Relaxed structures from a DFT study of gaseous Zn(SH); name: (sulfanyl)zinc

They can include metastable forms and fragments. An ion may have rearranged or come apart. Learned potentials proposed many of the starting structures.

The neutral form of Zn(SH) (1 H, 1 S and 1 Zn atoms, doublet), relaxed in ωB97X-D3(BJ):
3
pbc="F F F"
Zn 0.269 0.33 -1.512
S -0.065 0.499 0.69
H -0.204 -0.829 0.821

The cation of Zn(SH) (1 H, 1 S and 1 Zn atoms, charge +1, singlet), relaxed in ωB97X-D3(BJ):
3
pbc="F F F"
Zn 0.261 0.085 -1.483
S -0.071 0.605 0.563
H -0.189 -0.689 0.92

The anion of Zn(SH) (1 H, 1 S and 1 Zn atoms, charge -1, singlet), relaxed in ωB97X-D3(BJ):
3
pbc="F F F"
Zn 0.278 0.237 -1.697
S -0.072 0.546 0.787
H -0.206 -0.783 0.91
